Relaxed structures from a DFT study of a free-standing (001) film of 6 cation layers cut from anatase (I41/amd) TiO2; at -2% biaxial strain, bare

They can include metastable forms, forms that only their symmetry keeps from distorting, and reference structures, such as a clean host or a free molecule. Many lattices were held, and may come from another functional. Learned potentials proposed many of the starting structures, and made any amorphous part.

A bulk crystal (TiO2), relaxed in r2SCAN+rVV10 with the lattice of the film's plane held:
{"group": "I4_1/amd", "origin": 2, "cell": {"a": 3.699, "c": 9.835}, "sites": [["O", "8e", 0, 0.25, 0.079], ["Ti", "4a", 0, 0.25, 0.875]]}

A film (12 O and 6 Ti atoms), relaxed in r2SCAN+rVV10:
18
Lattice="3.6992 0 0 0 3.6992 0 0 0 27.4" pbc="T T F"
O 3.698 2.019 7.017
Ti 3.697 3.67 7.612
O 1.848 0.197 8.036
O 3.697 3.542 9.556
Ti 1.848 3.674 10.006
O 1.843 1.797 10.471
O 1.863 3.653 12.017
Ti 1.857 1.804 12.472
O 0.008 1.804 12.921
O 1.858 1.804 14.479
Ti 0.007 1.804 14.928
O 0.012 3.653 15.383
O 3.693 1.797 16.929
Ti 3.698 3.674 17.394
O 1.847 3.542 17.844
O 3.697 0.199 19.364
Ti 1.847 3.673 19.787
O 1.848 2.022 20.383
